Relaxed point defects in PbCd2O4 (Pbam)

Each is one defect in a periodic cell, named by the atoms that it adds and removes. Nearby atoms may have rearranged, and its site needn't be the most stable one. Unless it was free, the lattice is the bulk crystal's, which may come from another functional.

One interstitial Cu atom (Cd16CuO32Pb8), relaxed in r2SCAN with the lattice free:
57
Lattice="-5.7259 -0.0138 -6.6415 5.7012 -10.1353 0.0002 11.4032 -20.2704 13.2827" pbc="T T T"
O -1.452 -5.517 -4.989
Cd -3.444 -2.446 -4.989
O -0.903 -8.116 -3.274
Pb -2.817 -5.179 -3.3
O -2.073 -3.13 -3.298
Cd 2.461 -11.912 -1.728
O 1.374 -9.751 -1.722
Cd 3.162 -8.35 -1.729
Cd 0.301 -6.853 -1.656
Cd -0.379 -3.274 -1.657
O -1.454 -0.376 -1.723
O 4.225 -15.588 -1.602
O 4.896 -18.256 0.013
O 3.612 -13.141 -0.006
Pb 0.021 -10.131 -0.03
Pb 5.601 -10.131 -0.03
O 2.012 -7.121 -0.006
O 0.727 -2.006 0.012
O 7.097 -19.898 1.652
Cd 6.12 -16.939 1.653
O 4.158 -15.622 1.652
Cd 5.206 -13.459 1.652
Cd 2.438 -11.91 1.653
O 4.227 -10.498 1.652
Cd 3.186 -8.351 1.653
O 1.466 -4.639 1.652
Pb 5.723 -20.267 3.333
O 4.897 -18.256 3.292
O 7.713 -17.256 3.311
O 3.613 -13.141 3.31
O 6.429 -12.141 3.292
Pb 5.602 -10.13 3.334
O 4.225 -15.588 4.906
O 7.1 -14.81 4.907
Cd 8.162 -22.047 5.034
O 9.949 -20.646 5.027
O 7.075 -19.885 5.026
Cd 8.863 -18.485 5.034
Cd 6.002 -16.988 4.961
Cd 5.323 -13.41 4.961
O 10.5 -28.386 6.578
Pb 8.586 -25.449 6.605
O 9.33 -23.4 6.602
O 7.697 -17.132 6.602
Pb 8.441 -15.083 6.605
O 6.526 -12.146 6.579
O 12.576 -29.703 8.293
Cd 11.715 -27.219 8.294
O 12.778 -24.88 8.294
Cd 11.014 -23.451 8.294
O 10.15 -20.965 8.294
Cu 8.513 -20.265 8.294
Cd 9.068 -17.815 8.294
O 13.398 -27.267 9.986
Pb 14.142 -25.218 9.983
O 12.229 -22.282 10.009
O 12.802 -24.944 11.681
